Relaxed structures: Cmcm BaPd(010) on F-43m BeS(110)

5 cells of BaPd(010) on 6 of BeS(110), with [201] along [001]; the film is strained by +2.0% and −2.9% in the plane and +0.9% along its normal. The learned potential PET-MAD placed the film on the substrate, for up to three pairs of terminations. DFT then relaxed up to 6 Å on each side of the interface, with the rest of the substrate held and the rest of the film rigid, and the same atoms of each slab alone.

The interface (20 Ba, 66 Be, 20 Pd and 66 S atoms), relaxed in r2SCAN+rVV10:
172
Lattice="0 9.7294 0 -10.3196 0 0 0 0 43.2" pbc="T T F"
S -8.602 3.59 6.852
S -5.162 3.59 6.852
S -1.722 3.59 6.852
S -8.602 8.455 6.852
S -5.162 8.455 6.852
S -1.722 8.455 6.852
Be -6.882 4.526 7.343
Be -3.442 4.526 7.343
Be -0.002 4.526 7.343
Be -6.882 9.39 7.343
Be -3.442 9.39 7.343
Be -0.002 9.39 7.343
Be -8.598 2.434 8.602
Be -5.158 2.434 8.602
Be -1.718 2.434 8.602
Be -8.598 7.299 8.602
Be -5.158 7.299 8.602
Be -1.718 7.299 8.602
S -10.318 1.22 8.66
S -6.878 1.22 8.66
S -3.438 1.22 8.66
S -10.318 6.085 8.66
S -6.878 6.085 8.66
S -3.438 6.085 8.66
S -8.599 3.641 10.358
S -5.159 3.641 10.358
S -1.72 3.641 10.358
Be -6.879 4.861 10.388
Be -3.439 4.861 10.388
Be 0.001 4.861 10.388
S -8.599 8.506 10.358
S -5.159 8.506 10.358
S -1.72 8.506 10.358
Be -6.879 9.726 10.388
Be -3.439 9.726 10.388
Be 0.001 9.726 10.388
S -6.88 1.216 12.081
S -3.44 1.216 12.081
S 0 1.216 12.081
Be -8.6 2.432 12.081
Be -5.16 2.432 12.081
Be -1.72 2.432 12.081
S -6.88 6.081 12.081
S -3.44 6.081 12.081
S 0 6.081 12.081
Be -8.6 7.297 12.081
Be -5.16 7.297 12.081
Be -1.72 7.297 12.081
Be -6.88 0 13.801
Be -3.44 0 13.801
Be 0 0 13.801
S -8.6 3.649 13.801
S -5.16 3.649 13.801
S -1.72 3.649 13.801
Be -6.88 4.865 13.801
Be -3.44 4.865 13.801
Be 0 4.865 13.801
S -8.6 8.513 13.801
S -5.16 8.513 13.801
S -1.72 8.513 13.801
S -6.88 1.216 15.521
S -3.44 1.216 15.521
S 0 1.216 15.521
Be -8.6 2.432 15.521
Be -5.16 2.432 15.521
Be -1.72 2.432 15.521
S -6.88 6.081 15.521
S -3.44 6.081 15.521
S 0 6.081 15.521
Be -8.6 7.297 15.521
Be -5.16 7.297 15.521
Be -1.72 7.297 15.521
Be -6.88 0 17.241
Be -3.44 0 17.241
Be 0 0 17.241
S -8.6 3.649 17.241
S -5.16 3.649 17.241
S -1.72 3.649 17.241
Be -6.88 4.865 17.241
Be -3.44 4.865 17.241
Be 0 4.865 17.241
S -8.6 8.513 17.241
S -5.16 8.513 17.241
S -1.72 8.513 17.241
S -6.88 1.216 18.961
S -3.44 1.216 18.961
S 0 1.216 18.961
Be -8.6 2.432 18.961
Be -5.16 2.432 18.961
Be -1.72 2.432 18.961
S -6.88 6.081 18.961
S -3.44 6.081 18.961
S 0 6.081 18.961
Be -8.6 7.297 18.961
Be -5.16 7.297 18.961
Be -1.72 7.297 18.961
S -8.603 3.648 20.675
S -5.157 3.645 20.685
S -1.723 3.646 20.693
Be -6.881 4.856 20.659
Be -3.438 4.862 20.667
Be -0.004 4.859 20.672
S -8.604 8.507 20.692
S -5.16 8.511 20.678
S -1.721 8.509 20.688
Be -6.883 9.717 20.658
Be -3.438 9.722 20.672
Be -0.005 9.723 20.663
S -6.883 1.234 22.365
S -3.433 1.219 22.412
S -0.013 1.236 22.383
Be -8.606 2.444 22.406
Be -5.16 2.444 22.429
S -6.888 6.099 22.381
S -3.438 6.106 22.39
S -0.004 6.084 22.405
Be -5.164 7.315 22.415
Be -1.701 7.329 22.444
Be -1.74 2.478 22.46
Be -8.608 7.33 22.461
Be -6.899 4.524 23.64
Be -10.29 9.338 23.581
Be -3.473 4.54 23.671
Be -0.036 4.538 23.717
Be -6.877 9.46 23.708
Be -3.404 9.423 23.761
S -5.151 8.496 24.147
S -8.621 3.604 24.157
S -5.19 3.613 24.179
S -8.573 8.504 24.23
S -1.678 8.481 24.227
S -1.77 3.633 24.252
Ba -10.151 0.393 27.006
Ba -3.917 2.435 26.984
Ba -1.89 6.321 26.979
Ba -6.105 8.181 27.129
Ba -8.058 4.256 27.183
Pd -7.063 1.357 28.121
Pd -4.985 5.321 28.137
Pd -2.945 9.236 28.09
Pd -0.842 3.358 28.169
Pd -9.154 7.186 28.208
Pd -4.994 0.437 29.628
Pd -9.114 2.337 29.644
Pd -2.926 4.343 29.604
Pd -0.905 8.233 29.594
Pd -7.053 6.243 29.698
Ba -1.907 1.408 30.44
Ba -3.953 7.252 30.446
Ba -5.995 3.33 30.465
Ba -10.182 5.287 30.474
Ba -8.107 9.178 30.477
Ba -4.997 0.426 33.074
Ba -9.125 2.372 33.074
Ba -2.934 4.317 33.074
Ba -7.061 6.263 33.074
Ba -0.87 8.209 33.074
Pd -1.894 1.407 33.917
Pd -6.022 3.353 33.917
Pd -10.15 5.299 33.917
Pd -3.958 7.245 33.917
Pd -8.086 9.191 33.917
Pd -10.153 0.427 35.434
Pd -3.962 2.373 35.434
Pd -8.089 4.318 35.434
Pd -1.898 6.264 35.434
Pd -6.025 8.21 35.434
Ba -7.055 1.401 36.42
Ba -0.863 3.347 36.42
Ba -4.991 5.292 36.42
Ba -9.119 7.238 36.42
Ba -2.927 9.184 36.42

The strained slab of Cmcm BaPd(010) alone (20 Ba and 20 Pd atoms), relaxed in r2SCAN+rVV10:
40
Lattice="0 9.7294 0 -10.3196 0 0 0 0 22.4" pbc="T T F"
Ba -10.161 0.434 6.565
Ba -3.966 2.381 6.571
Ba -8.095 4.321 6.567
Ba -1.901 6.266 6.574
Ba -6.03 8.217 6.567
Pd -7.076 1.408 7.562
Pd -0.882 3.356 7.551
Pd -5.011 5.297 7.56
Pd -9.139 7.249 7.558
Pd -2.948 9.196 7.56
Pd -5.01 0.439 9.08
Pd -9.139 2.386 9.079
Pd -2.94 4.332 9.082
Pd -7.073 6.277 9.075
Pd -0.88 8.223 9.076
Ba -1.908 1.404 9.91
Ba -6.036 3.351 9.911
Ba -10.164 5.297 9.913
Ba -3.973 7.243 9.909
Ba -8.101 9.189 9.912
Ba -5.008 0.43 12.489
Ba -9.136 2.376 12.489
Ba -2.944 4.322 12.489
Ba -7.072 6.268 12.489
Ba -0.88 8.213 12.489
Pd -1.905 1.412 13.332
Pd -6.032 3.358 13.332
Pd -10.16 5.303 13.332
Pd -3.969 7.249 13.332
Pd -8.096 9.195 13.332
Pd -10.163 0.431 14.849
Pd -3.972 2.377 14.849
Pd -8.1 4.323 14.849
Pd -1.908 6.269 14.849
Pd -6.035 8.214 14.849
Ba -7.065 1.405 15.835
Ba -0.873 3.351 15.835
Ba -5.001 5.297 15.835
Ba -9.129 7.242 15.835
Ba -2.937 9.188 15.835
